Relaxed structures from a DFT study of an adlayer of PF3 on Rh(111)

They can include metastable forms and reference structures, such as a clean host or a free molecule. Learned potentials proposed many of the starting structures, and made any amorphous part.

A slab (F15P5Rh64), relaxed in rev-vdW-DF2 with the first 32 atoms held:
84
Lattice="10.7803 0 0 -5.3901 9.336 0 0 0 22.5" pbc="T T F"
Rh 0 1.556 6
Rh 2.695 1.556 6
Rh 5.39 1.556 6
Rh 8.085 1.556 6
Rh -1.347 3.89 6
Rh 1.347 3.89 6
Rh 4.043 3.89 6
Rh 6.738 3.89 6
Rh -2.695 6.224 6
Rh 0 6.224 6
Rh 2.695 6.224 6
Rh 5.39 6.224 6
Rh -4.043 8.558 6
Rh -1.348 8.558 6
Rh 1.348 8.558 6
Rh 4.043 8.558 6
Rh 1.347 0.778 8.2
Rh 4.043 0.778 8.2
Rh 6.738 0.778 8.2
Rh 9.433 0.778 8.2
Rh 0 3.112 8.2
Rh 2.695 3.112 8.2
Rh 5.39 3.112 8.2
Rh 8.085 3.112 8.2
Rh -1.347 5.446 8.2
Rh 1.347 5.446 8.2
Rh 4.043 5.446 8.2
Rh 6.738 5.446 8.2
Rh -2.695 7.78 8.2
Rh 0 7.78 8.2
Rh 2.695 7.78 8.2
Rh 5.39 7.78 8.2
Rh -0.003 0.006 10.363
Rh 2.692 0.009 10.373
Rh 5.396 0.009 10.382
Rh 8.076 0.002 10.366
Rh -1.344 2.327 10.356
Rh 1.358 2.339 10.409
Rh 4.035 2.33 10.381
Rh 6.724 2.343 10.373
Rh -0.007 4.67 10.365
Rh 2.682 4.66 10.391
Rh 5.38 4.663 10.384
Rh 8.071 4.666 10.368
Rh -1.356 7.006 10.357
Rh 1.352 7.013 10.374
Rh 4.038 6.998 10.366
Rh 6.726 7.008 10.362
Rh -0.032 1.566 12.523
Rh 5.387 1.565 12.527
Rh 8.091 1.558 12.509
Rh -1.374 3.887 12.513
Rh 4.026 3.911 12.53
Rh -2.683 6.227 12.51
Rh 2.688 6.219 12.523
Rh -0.029 6.259 12.501
Rh -1.352 8.54 12.512
Rh 5.38 6.231 12.595
Rh -4.057 8.556 12.576
Rh 4.041 8.565 12.566
Rh 2.693 1.549 12.715
Rh 1.302 3.92 12.735
Rh 6.735 3.89 12.703
Rh 1.351 8.567 12.719
P 5.604 7.659 14.462
P 2.994 1.233 14.822
P 6.833 3.858 14.849
P 0.724 4.233 14.788
P 1.621 8.593 14.853
F -0.099 5.507 15.246
F 4.473 6.935 15.341
F -3.956 7.064 15.313
F 5.5 9.02 15.308
F -2.101 9.127 15.381
F 8.197 0.072 15.486
F 4.169 2.003 15.538
F -0.183 3.174 15.522
F 7.005 2.48 15.589
F 7.996 4.619 15.581
F 1.857 7.242 15.616
F 5.629 4.402 15.694
F 0.48 9.145 15.779
F 1.875 1.602 15.859
F 1.875 4.351 15.855

A slab (F15P5Rh64), relaxed in rev-vdW-DF2 with the first 32 atoms held:
84
Lattice="10.7803 0 0 -5.3901 9.336 0 0 0 22.5" pbc="T T F"
Rh 0 1.556 6
Rh 2.695 1.556 6
Rh 5.39 1.556 6
Rh 8.085 1.556 6
Rh -1.347 3.89 6
Rh 1.347 3.89 6
Rh 4.043 3.89 6
Rh 6.738 3.89 6
Rh -2.695 6.224 6
Rh 0 6.224 6
Rh 2.695 6.224 6
Rh 5.39 6.224 6
Rh -4.043 8.558 6
Rh -1.348 8.558 6
Rh 1.348 8.558 6
Rh 4.043 8.558 6
Rh 1.347 0.778 8.2
Rh 4.043 0.778 8.2
Rh 6.738 0.778 8.2
Rh 9.433 0.778 8.2
Rh 0 3.112 8.2
Rh 2.695 3.112 8.2
Rh 5.39 3.112 8.2
Rh 8.085 3.112 8.2
Rh -1.347 5.446 8.2
Rh 1.347 5.446 8.2
Rh 4.043 5.446 8.2
Rh 6.738 5.446 8.2
Rh -2.695 7.78 8.2
Rh 0 7.78 8.2
Rh 2.695 7.78 8.2
Rh 5.39 7.78 8.2
Rh 5.392 4.667 10.346
Rh 5.391 0.004 10.389
Rh 8.075 0.016 10.394
Rh 1.344 2.343 10.357
Rh 4.037 2.334 10.363
Rh 6.723 2.32 10.404
Rh 9.425 2.34 10.365
Rh -0.003 4.686 10.37
Rh 2.692 4.678 10.363
Rh 8.077 4.67 10.352
Rh -4.049 7.014 10.362
Rh -1.339 7.014 10.369
Rh 1.35 7.003 10.428
Rh 4.024 7.013 10.372
Rh -2.705 9.322 10.379
Rh 5.379 9.332 10.371
Rh 0.018 1.575 12.507
Rh 2.655 1.563 12.502
Rh -1.356 3.912 12.504
Rh 1.336 3.883 12.511
Rh 4.039 3.891 12.505
Rh 6.722 3.918 12.514
Rh -2.72 6.218 12.507
Rh 5.401 6.221 12.497
Rh -1.361 8.567 12.526
Rh 1.348 8.573 12.546
Rh 4.017 8.56 12.527
Rh 5.352 1.569 12.732
Rh 8.108 1.582 12.722
Rh -0.028 6.231 12.724
Rh 2.717 6.205 12.74
Rh -4.062 8.557 12.715
P 4.796 1.611 14.808
P 8.541 1.999 14.788
P 3.215 5.788 14.795
P -0.396 6.237 14.835
P -4.319 8.389 14.837
F -0.758 2.106 15.329
F 3.351 2.069 15.27
F 4.572 5.109 15.253
F -1.735 6.809 15.438
F 8.02 3.331 15.455
F 6.472 6.971 15.519
F 5.128 8.897 15.507
F 4.879 0.279 15.646
F 2.275 4.821 15.615
F -0.398 4.883 15.633
F 5.581 2.531 15.813
F 0.577 7.049 15.771
F 3.259 6.983 15.817
F -3.322 9.108 15.816
F 8.001 0.982 15.864

A slab (F15P5Rh64), relaxed in rev-vdW-DF2 with the first 32 atoms held:
84
Lattice="10.7803 0 0 -5.3901 9.336 0 0 0 22.5" pbc="T T F"
Rh 0 1.556 6
Rh 2.695 1.556 6
Rh 5.39 1.556 6
Rh 8.085 1.556 6
Rh -1.347 3.89 6
Rh 1.347 3.89 6
Rh 4.043 3.89 6
Rh 6.738 3.89 6
Rh -2.695 6.224 6
Rh 0 6.224 6
Rh 2.695 6.224 6
Rh 5.39 6.224 6
Rh -4.043 8.558 6
Rh -1.348 8.558 6
Rh 1.348 8.558 6
Rh 4.043 8.558 6
Rh 1.347 0.778 8.2
Rh 4.043 0.778 8.2
Rh 6.738 0.778 8.2
Rh 9.433 0.778 8.2
Rh 0 3.112 8.2
Rh 2.695 3.112 8.2
Rh 5.39 3.112 8.2
Rh 8.085 3.112 8.2
Rh -1.347 5.446 8.2
Rh 1.347 5.446 8.2
Rh 4.043 5.446 8.2
Rh 6.738 5.446 8.2
Rh -2.695 7.78 8.2
Rh 0 7.78 8.2
Rh 2.695 7.78 8.2
Rh 5.39 7.78 8.2
Rh 0.004 0.011 10.374
Rh 5.378 0.006 10.362
Rh 8.076 0.004 10.357
Rh -1.341 2.343 10.382
Rh 1.338 2.336 10.367
Rh 4.039 2.34 10.363
Rh 6.735 2.343 10.373
Rh -0.014 4.677 10.373
Rh 2.698 4.661 10.356
Rh 5.401 4.672 10.409
Rh 8.078 4.664 10.381
Rh -1.357 6.997 10.384
Rh 1.333 7 10.368
Rh 4.035 7.004 10.365
Rh 6.725 6.995 10.391
Rh -2.7 9.333 10.366
Rh 8.08 1.538 12.512
Rh -1.351 3.899 12.527
Rh 1.353 3.893 12.509
Rh 4.01 3.9 12.523
Rh -2.713 6.245 12.53
Rh 2.668 6.221 12.514
Rh -4.051 8.553 12.523
Rh 1.359 8.562 12.51
Rh 4.014 8.594 12.501
Rh 2.693 1.564 12.567
Rh 5.376 1.554 12.575
Rh -1.359 8.565 12.595
Rh 0.004 1.565 12.719
Rh 6.736 3.884 12.716
Rh -0.003 6.224 12.703
Rh 5.344 6.254 12.734
P 4.248 0.658 14.46
P 7.031 3.57 14.824
P 0.092 6.192 14.849
P 4.756 6.57 14.784
P 0.27 1.592 14.853
F 3.932 7.843 15.243
F 5.469 0.064 15.312
F 4.146 2.02 15.306
F -2.273 9.271 15.341
F 7.326 2.128 15.385
F 1.456 2.405 15.488
F 8.204 4.342 15.541
F 3.848 5.51 15.516
F 0.5 0.241 15.618
F 0.265 4.815 15.589
F 1.253 6.956 15.583
F -1.114 6.736 15.692
F -0.872 2.15 15.774
F 5.91 3.939 15.858
F 5.906 6.687 15.853

A slab (F15P5Rh64), relaxed in rev-vdW-DF2 with the first 32 atoms held:
84
Lattice="10.7803 0 0 -5.3901 9.336 0 0 0 22.5" pbc="T T F"
Rh 0 1.556 6
Rh 2.695 1.556 6
Rh 5.39 1.556 6
Rh 8.085 1.556 6
Rh -1.347 3.89 6
Rh 1.347 3.89 6
Rh 4.043 3.89 6
Rh 6.738 3.89 6
Rh -2.695 6.224 6
Rh 0 6.224 6
Rh 2.695 6.224 6
Rh 5.39 6.224 6
Rh -4.043 8.558 6
Rh -1.348 8.558 6
Rh 1.348 8.558 6
Rh 4.043 8.558 6
Rh 1.347 0.778 8.2
Rh 4.043 0.778 8.2
Rh 6.738 0.778 8.2
Rh 9.433 0.778 8.2
Rh 0 3.112 8.2
Rh 2.695 3.112 8.2
Rh 5.39 3.112 8.2
Rh 8.085 3.112 8.2
Rh -1.347 5.446 8.2
Rh 1.347 5.446 8.2
Rh 4.043 5.446 8.2
Rh 6.738 5.446 8.2
Rh -2.695 7.78 8.2
Rh 0 7.78 8.2
Rh 2.695 7.78 8.2
Rh 5.39 7.78 8.2
Rh 2.676 0.003 10.411
Rh 8.093 0.008 10.374
Rh 1.351 2.328 10.391
Rh 4.038 2.334 10.364
Rh 6.743 2.336 10.368
Rh 9.432 2.327 10.384
Rh -2.69 4.673 10.363
Rh -0.002 4.663 10.364
Rh 2.686 4.68 10.373
Rh 5.392 4.671 10.356
Rh -1.353 7.008 10.362
Rh 1.344 7.005 10.368
Rh 4.026 7.007 10.382
Rh 6.731 7.011 10.37
Rh -0.011 9.33 10.356
Rh 5.389 9.334 10.383
Rh -0.004 1.58 12.535
Rh 5.399 1.551 12.511
Rh 1.336 3.89 12.523
Rh 4.051 3.917 12.501
Rh 6.702 3.899 12.514
Rh 5.377 6.208 12.508
Rh -1.337 8.562 12.524
Rh 1.322 8.566 12.512
Rh 4.027 8.56 12.525
Rh -1.355 3.895 12.589
Rh -2.698 6.221 12.586
Rh -0.017 6.23 12.558
Rh 2.723 1.581 12.726
Rh 8.072 1.557 12.704
Rh 2.673 6.231 12.719
Rh -4.058 8.555 12.714
P -1.621 5.304 14.468
P 7.946 1.509 14.847
P 3.278 1.888 14.786
P -4.381 8.224 14.816
P 2.381 6.248 14.85
F 4.098 3.16 15.254
F -0.485 4.577 15.34
F 7.942 4.705 15.317
F -1.507 6.659 15.32
F 6.097 6.78 15.369
F 4.18 0.825 15.521
F 1.189 7.058 15.478
F 5.221 8.993 15.529
F 7.775 0.124 15.576
F 6.774 2.259 15.577
F 2.138 4.893 15.606
F 9.142 2.052 15.706
F 2.121 2.001 15.846
F 3.514 6.796 15.788
F -3.268 8.587 15.861

A slab (F18P6Rh64), relaxed in rev-vdW-DF2 with the first 32 atoms held:
88
Lattice="10.7803 0 0 -5.3901 9.336 0 0 0 22.5" pbc="T T F"
Rh 0 1.556 6
Rh 2.695 1.556 6
Rh 5.39 1.556 6
Rh 8.085 1.556 6
Rh -1.347 3.89 6
Rh 1.347 3.89 6
Rh 4.043 3.89 6
Rh 6.738 3.89 6
Rh -2.695 6.224 6
Rh 0 6.224 6
Rh 2.695 6.224 6
Rh 5.39 6.224 6
Rh -4.043 8.558 6
Rh -1.348 8.558 6
Rh 1.348 8.558 6
Rh 4.043 8.558 6
Rh 1.347 0.778 8.2
Rh 4.043 0.778 8.2
Rh 6.738 0.778 8.2
Rh 9.433 0.778 8.2
Rh 0 3.112 8.2
Rh 2.695 3.112 8.2
Rh 5.39 3.112 8.2
Rh 8.085 3.112 8.2
Rh -1.347 5.446 8.2
Rh 1.347 5.446 8.2
Rh 4.043 5.446 8.2
Rh 6.738 5.446 8.2
Rh -2.695 7.78 8.2
Rh 0 7.78 8.2
Rh 2.695 7.78 8.2
Rh 5.39 7.78 8.2
Rh 5.382 0.006 10.36
Rh 8.083 0.016 10.364
Rh 1.35 2.337 10.361
Rh 4.039 2.337 10.354
Rh 6.748 2.332 10.399
Rh 9.431 2.334 10.362
Rh 0.004 4.668 10.39
Rh 2.687 4.688 10.399
Rh 5.382 4.665 10.364
Rh 8.072 4.662 10.388
Rh -1.352 7.016 10.389
Rh 1.341 7.011 10.363
Rh 4.027 6.998 10.362
Rh 6.732 7.002 10.364
Rh -5.386 9.332 10.363
Rh -2.716 9.327 10.399
Rh 0.008 1.551 12.503
Rh 2.684 1.561 12.507
Rh 5.376 1.564 12.506
Rh -1.355 3.913 12.513
Rh 4.034 3.892 12.516
Rh -2.688 6.213 12.514
Rh -0.032 6.223 12.523
Rh 5.363 6.226 12.497
Rh 1.342 8.588 12.499
Rh 4.033 8.56 12.481
Rh 8.109 1.562 12.737
Rh 1.345 3.868 12.724
Rh 6.703 3.908 12.737
Rh 2.666 6.254 12.73
Rh -4.068 8.535 12.741
Rh -1.333 8.579 12.729
P 8.732 1.639 14.795
P 1.549 3.398 14.812
P 6.172 3.962 14.82
P 2.278 6.778 14.782
P -4.333 7.954 14.796
P -1.042 9.011 14.815
F -1.374 2.985 15.287
F -3.508 6.696 15.291
F 0.774 6.691 15.272
F 5.766 0.046 15.371
F 9.804 0.661 15.399
F 1.155 1.986 15.366
F 5.142 5.007 15.369
F 5.062 7.518 15.398
F 2.589 8.196 15.386
F 3.58 0.882 15.462
F 5.506 2.696 15.467
F 2.974 3.457 15.47
F 0.789 4.232 15.907
F 7.266 4.201 15.923
F -1.384 7.941 15.915
F 7.73 1.503 15.997
F 2.892 5.98 15.988
F -3.951 8.889 15.998

A slab (F18P6Rh64), relaxed in rev-vdW-DF2 with the first 32 atoms held:
88
Lattice="10.7803 0 0 -5.3901 9.336 0 0 0 22.5" pbc="T T F"
Rh 0 1.556 6
Rh 2.695 1.556 6
Rh 5.39 1.556 6
Rh 8.085 1.556 6
Rh -1.347 3.89 6
Rh 1.347 3.89 6
Rh 4.043 3.89 6
Rh 6.738 3.89 6
Rh -2.695 6.224 6
Rh 0 6.224 6
Rh 2.695 6.224 6
Rh 5.39 6.224 6
Rh -4.043 8.558 6
Rh -1.348 8.558 6
Rh 1.348 8.558 6
Rh 4.043 8.558 6
Rh 1.347 0.778 8.2
Rh 4.043 0.778 8.2
Rh 6.738 0.778 8.2
Rh 9.433 0.778 8.2
Rh 0 3.112 8.2
Rh 2.695 3.112 8.2
Rh 5.39 3.112 8.2
Rh 8.085 3.112 8.2
Rh -1.347 5.446 8.2
Rh 1.347 5.446 8.2
Rh 4.043 5.446 8.2
Rh 6.738 5.446 8.2
Rh -2.695 7.78 8.2
Rh 0 7.78 8.2
Rh 2.695 7.78 8.2
Rh 5.39 7.78 8.2
Rh 5.385 0.002 10.355
Rh 8.076 0.003 10.361
Rh 10.768 0.002 10.363
Rh 1.349 2.33 10.39
Rh 4.041 2.33 10.361
Rh 9.419 2.331 10.389
Rh 6.734 2.357 10.4
Rh -2.698 4.673 10.364
Rh -0.002 4.682 10.388
Rh 2.694 4.669 10.363
Rh 5.395 4.666 10.364
Rh -4.047 7.018 10.363
Rh -1.35 7.01 10.365
Rh 1.354 6.994 10.399
Rh 4.028 6.996 10.365
Rh -2.716 9.333 10.4
Rh -0.016 1.584 12.523
Rh 5.381 1.563 12.508
Rh -1.334 3.889 12.514
Rh 1.323 3.885 12.513
Rh 4.05 3.885 12.503
Rh -2.711 6.246 12.498
Rh 5.382 6.231 12.482
Rh 4.013 8.548 12.499
Rh -1.354 8.564 12.516
Rh 1.333 8.565 12.506
Rh 8.073 1.532 12.729
Rh 2.712 1.569 12.722
Rh 6.745 3.924 12.742
Rh -0.033 6.245 12.736
Rh 2.702 6.2 12.738
Rh -4.085 8.568 12.732
P 7.847 1.064 14.816
P 3.224 1.629 14.81
P 7.114 4.442 14.798
P 2.945 5.624 14.798
P -0.346 6.677 14.819
P -4.728 8.642 14.786
F -0.013 0.653 15.278
F -2.163 4.358 15.291
F 2.116 4.367 15.29
F 4.25 2.676 15.365
F 4.328 5.185 15.403
F 6.8 5.86 15.399
F -1.766 7.046 15.369
F 4.98 7.664 15.392
F 2.845 8.988 15.374
F 3.885 0.365 15.468
F 6.419 1.125 15.466
F 0.418 7.885 15.469
F 2.122 1.872 15.904
F 8.605 1.897 15.912
F -0.007 5.608 15.921
F 6.497 3.644 16.002
F 2.561 6.559 16
F -3.728 8.509 15.99

A slab (F18P6Rh64), relaxed in rev-vdW-DF2 with the first 32 atoms held:
88
Lattice="10.7803 0 0 -5.3901 9.336 0 0 0 22.5" pbc="T T F"
Rh 0 1.556 6
Rh 2.695 1.556 6
Rh 5.39 1.556 6
Rh 8.085 1.556 6
Rh -1.347 3.89 6
Rh 1.347 3.89 6
Rh 4.043 3.89 6
Rh 6.738 3.89 6
Rh -2.695 6.224 6
Rh 0 6.224 6
Rh 2.695 6.224 6
Rh 5.39 6.224 6
Rh -4.043 8.558 6
Rh -1.348 8.558 6
Rh 1.348 8.558 6
Rh 4.043 8.558 6
Rh 1.347 0.778 8.2
Rh 4.043 0.778 8.2
Rh 6.738 0.778 8.2
Rh 9.433 0.778 8.2
Rh 0 3.112 8.2
Rh 2.695 3.112 8.2
Rh 5.39 3.112 8.2
Rh 8.085 3.112 8.2
Rh -1.347 5.446 8.2
Rh 1.347 5.446 8.2
Rh 4.043 5.446 8.2
Rh 6.738 5.446 8.2
Rh -2.695 7.78 8.2
Rh 0 7.78 8.2
Rh 2.695 7.78 8.2
Rh 5.39 7.78 8.2
Rh 2.697 0.006 10.332
Rh 10.766 0.008 10.333
Rh 6.733 6.997 10.332
Rh 5.402 0.009 10.367
Rh 8.063 0.01 10.369
Rh 4.047 2.349 10.366
Rh 9.411 2.347 10.371
Rh 1.339 2.353 10.357
Rh -0.001 4.681 10.414
Rh 2.679 4.67 10.413
Rh 5.379 4.654 10.367
Rh 8.086 4.655 10.367
Rh -1.337 7 10.363
Rh 1.348 6.996 10.415
Rh 4.026 6.995 10.358
Rh 6.728 2.34 10.477
Rh 0.009 1.539 12.484
Rh 2.675 1.534 12.485
Rh -1.363 3.894 12.52
Rh 4.035 3.896 12.527
Rh -2.73 6.251 12.485
Rh 5.392 6.253 12.485
Rh -4.054 8.565 12.485
Rh -1.385 8.569 12.486
Rh 1.336 8.569 12.519
Rh 4.064 8.565 12.486
Rh 1.341 3.859 12.744
Rh 2.716 6.248 12.745
Rh 8.108 1.539 12.757
Rh 5.348 1.55 12.758
Rh 6.732 3.929 12.758
Rh -0.048 6.25 12.758
P 8.536 1.048 14.813
P 4.672 1.419 14.804
P 1.102 3.24 14.793
P 6.927 4.578 14.807
P 3.354 6.382 14.799
P -0.494 6.761 14.802
F 3.619 0.352 15.294
F 9.985 0.675 15.308
F 1.502 1.795 15.28
F 6.517 6.023 15.289
F -1.954 7.135 15.266
F 4.401 7.461 15.276
F 3.963 2.671 15.434
F -0.334 3.252 15.43
F 0.221 8.002 15.447
F 2.415 9.15 15.45
F -2.424 4.572 15.456
F 4.062 5.143 15.453
F 5.692 1.201 15.978
F 8.21 2.052 15.976
F 6.216 3.801 15.972
F 1.804 4.015 15.965
F -0.188 5.769 15.98
F 2.326 6.614 15.963

A slab (F21P7Rh64), relaxed in rev-vdW-DF2 with the first 32 atoms held:
92
Lattice="10.7803 0 0 -5.3901 9.336 0 0 0 22.5" pbc="T T F"
Rh 0 1.556 6
Rh 2.695 1.556 6
Rh 5.39 1.556 6
Rh 8.085 1.556 6
Rh -1.347 3.89 6
Rh 1.347 3.89 6
Rh 4.043 3.89 6
Rh 6.738 3.89 6
Rh -2.695 6.224 6
Rh 0 6.224 6
Rh 2.695 6.224 6
Rh 5.39 6.224 6
Rh -4.043 8.558 6
Rh -1.348 8.558 6
Rh 1.348 8.558 6
Rh 4.043 8.558 6
Rh 1.347 0.778 8.2
Rh 4.043 0.778 8.2
Rh 6.738 0.778 8.2
Rh 9.433 0.778 8.2
Rh 0 3.112 8.2
Rh 2.695 3.112 8.2
Rh 5.39 3.112 8.2
Rh 8.085 3.112 8.2
Rh -1.347 5.446 8.2
Rh 1.347 5.446 8.2
Rh 4.043 5.446 8.2
Rh 6.738 5.446 8.2
Rh -2.695 7.78 8.2
Rh 0 7.78 8.2
Rh 2.695 7.78 8.2
Rh 5.39 7.78 8.2
Rh 5.38 0.006 10.358
Rh 8.076 0.016 10.363
Rh 1.348 2.341 10.368
Rh 4.04 2.341 10.351
Rh 9.423 2.331 10.356
Rh 6.739 2.359 10.414
Rh -0.003 4.673 10.364
Rh 2.68 4.681 10.413
Rh 5.394 4.669 10.367
Rh 8.076 4.673 10.366
Rh -4.048 7.017 10.378
Rh -1.343 7.014 10.37
Rh 1.354 7.004 10.376
Rh 4.035 6.988 10.369
Rh -5.384 9.329 10.373
Rh -2.701 9.332 10.41
Rh 2.637 1.545 12.501
Rh 0.001 1.555 12.499
Rh 5.362 1.552 12.542
Rh -1.35 3.894 12.489
Rh 4.033 3.897 12.544
Rh -2.701 6.233 12.493
Rh -0.015 6.223 12.516
Rh 5.373 6.244 12.507
Rh 4.039 8.548 12.481
Rh 1.348 8.571 12.481
Rh 8.098 1.536 12.717
Rh 1.316 3.898 12.72
Rh -1.346 8.551 12.742
Rh 6.757 3.904 12.819
Rh 2.696 6.243 12.819
Rh -4.071 8.551 12.853
P 4.613 2.708 14.396
P 8.612 1.582 14.808
P 7.077 4.683 14.808
P -0.693 8.461 14.796
F 3.262 2.029 14.948
P 1.07 3.865 14.861
P 2.852 6.728 14.928
P -4.085 8.521 15.029
F 0.818 8.839 15.046
F 9.926 0.848 15.24
F -2.346 5.371 15.159
F 6.112 5.845 15.214
F 3.172 8.239 15.205
F 5.572 1.908 15.39
F 9.055 2.983 15.38
F 4.559 3.906 15.442
F -0.012 4.785 15.497
F -0.678 7.088 15.524
F 0.709 2.573 15.64
F 1.648 0.462 15.847
F 2.231 4.252 15.843
F -3.058 7.598 15.78
F 3.881 6.155 15.942
F 1.644 6.653 15.923
F 5.482 8.084 15.91
F -1.238 9.282 16.015
F 7.781 1.168 16.067
F 6.948 3.91 16.172

A slab (F21P7Rh64), relaxed in rev-vdW-DF2 with the first 32 atoms held:
92
Lattice="10.7803 0 0 -5.3901 9.336 0 0 0 22.5" pbc="T T F"
Rh 0 1.556 6
Rh 2.695 1.556 6
Rh 5.39 1.556 6
Rh 8.085 1.556 6
Rh -1.347 3.89 6
Rh 1.347 3.89 6
Rh 4.043 3.89 6
Rh 6.738 3.89 6
Rh -2.695 6.224 6
Rh 0 6.224 6
Rh 2.695 6.224 6
Rh 5.39 6.224 6
Rh -4.043 8.558 6
Rh -1.348 8.558 6
Rh 1.348 8.558 6
Rh 4.043 8.558 6
Rh 1.347 0.778 8.2
Rh 4.043 0.778 8.2
Rh 6.738 0.778 8.2
Rh 9.433 0.778 8.2
Rh 0 3.112 8.2
Rh 2.695 3.112 8.2
Rh 5.39 3.112 8.2
Rh 8.085 3.112 8.2
Rh -1.347 5.446 8.2
Rh 1.347 5.446 8.2
Rh 4.043 5.446 8.2
Rh 6.738 5.446 8.2
Rh -2.695 7.78 8.2
Rh 0 7.78 8.2
Rh 2.695 7.78 8.2
Rh 5.39 7.78 8.2
Rh 0.005 0.006 10.364
Rh 2.687 0.005 10.422
Rh 5.385 0.005 10.356
Rh 8.085 0.015 10.362
Rh 1.338 2.337 10.355
Rh 4.036 2.325 10.363
Rh 6.748 2.332 10.407
Rh -1.356 2.353 10.406
Rh -0.017 4.667 10.362
Rh 2.695 4.685 10.368
Rh 5.395 4.66 10.365
Rh 8.067 4.66 10.405
Rh -1.359 7.016 10.364
Rh 1.35 6.998 10.37
Rh 4.024 6.998 10.368
Rh 6.736 7.001 10.354
Rh -0.015 1.569 12.505
Rh 5.39 1.565 12.494
Rh 1.33 3.924 12.492
Rh 4.02 3.91 12.48
Rh -2.711 6.22 12.495
Rh 0.011 6.23 12.478
Rh 5.365 6.21 12.496
Rh 4.022 8.539 12.475
Rh 1.366 8.561 12.497
Rh 2.666 1.58 12.689
Rh -4.059 8.539 12.685
Rh -1.327 8.567 12.691
Rh 8.103 1.533 12.782
Rh -1.344 3.928 12.781
Rh 6.688 3.89 12.803
Rh 2.685 6.229 12.865
P 2.156 2.046 14.721
P -4.211 7.874 14.721
P -0.688 8.781 14.728
P 8.517 1.07 14.844
P -1.16 4.532 14.841
P 6.071 3.759 14.863
P 2.679 6.234 15.05
F 9.671 0.023 15.091
F 4.586 3.285 15.103
F -0.828 6.056 15.082
F 5.139 0.879 15.198
F 0.697 1.706 15.194
F 2.157 3.531 15.22
F -3.188 6.782 15.197
F 5.283 7.131 15.219
F 0.597 8.038 15.228
F 7.508 0.462 15.864
F 9.099 2.112 15.865
F 6.678 2.735 15.889
F -0.127 3.966 15.862
F -2.351 4.52 15.866
F 6.046 4.939 15.882
F 3.678 5.363 15.874
F 1.423 5.804 15.871
F 2.934 7.537 15.87
F 2.869 1.486 16.005
F -1.53 8.445 16.011
F -4.085 8.774 16.003

A slab (F21P7Rh64), relaxed in rev-vdW-DF2 with the first 32 atoms held:
92
Lattice="10.7803 0 0 -5.3901 9.336 0 0 0 22.5" pbc="T T F"
Rh 0 1.556 6
Rh 2.695 1.556 6
Rh 5.39 1.556 6
Rh 8.085 1.556 6
Rh -1.347 3.89 6
Rh 1.347 3.89 6
Rh 4.043 3.89 6
Rh 6.738 3.89 6
Rh -2.695 6.224 6
Rh 0 6.224 6
Rh 2.695 6.224 6
Rh 5.39 6.224 6
Rh -4.043 8.558 6
Rh -1.348 8.558 6
Rh 1.348 8.558 6
Rh 4.043 8.558 6
Rh 1.347 0.778 8.2
Rh 4.043 0.778 8.2
Rh 6.738 0.778 8.2
Rh 9.433 0.778 8.2
Rh 0 3.112 8.2
Rh 2.695 3.112 8.2
Rh 5.39 3.112 8.2
Rh 8.085 3.112 8.2
Rh -1.347 5.446 8.2
Rh 1.347 5.446 8.2
Rh 4.043 5.446 8.2
Rh 6.738 5.446 8.2
Rh -2.695 7.78 8.2
Rh 0 7.78 8.2
Rh 2.695 7.78 8.2
Rh 5.39 7.78 8.2
Rh 8.08 4.673 10.347
Rh 0.005 0 10.386
Rh 2.667 0.023 10.392
Rh 5.373 0.006 10.351
Rh 8.082 0.012 10.384
Rh 1.353 2.346 10.365
Rh 4.032 2.347 10.402
Rh 6.738 2.319 10.373
Rh 9.426 2.322 10.368
Rh 0.001 4.663 10.355
Rh 2.723 4.673 10.421
Rh 5.386 4.661 10.371
Rh -1.345 7.011 10.356
Rh 1.352 6.999 10.37
Rh 4.022 6.996 10.378
Rh 6.723 7.019 10.364
Rh -0.03 1.546 12.509
Rh -1.379 3.896 12.527
Rh 1.342 3.898 12.539
Rh 6.741 3.875 12.494
Rh -2.707 6.237 12.528
Rh 5.383 6.231 12.491
Rh -1.385 8.564 12.526
Rh 1.348 8.558 12.492
Rh 4.029 8.556 12.507
Rh 5.397 1.528 12.569
Rh -0.017 6.212 12.565
Rh 2.667 1.572 12.721
Rh 8.101 1.558 12.836
Rh 2.657 6.257 12.829
Rh -4.08 8.539 12.814
Rh 4.094 3.908 12.879
P 4.549 0.335 14.433
P -1.433 5.542 14.39
P 1.868 2.797 14.514
P 5.03 4.095 14.832
P 8.348 1.576 15.019
F 0.405 2.338 14.961
P 2.412 6.669 14.967
P -4.353 8.318 14.975
F 0.336 8.753 14.983
F 6.365 3.356 15.201
F -2.746 5.09 15.161
F 5.567 5.524 15.176
F -0.482 4.641 15.272
F -1.235 6.821 15.289
F 4.989 7.822 15.329
F 4.881 1.511 15.448
F 1.902 4.146 15.376
F 2.614 8.166 15.361
F -1.927 9.111 15.45
F 9.5 0.702 15.595
F 2.563 2.058 15.728
F 8.735 2.861 15.805
F 1.1 6.464 15.773
F -3.594 7.294 15.868
F 1.073 0.147 16.007
F 7.247 1.108 16.023
F 3.348 6.089 16.08
F 4.34 3.827 16.207
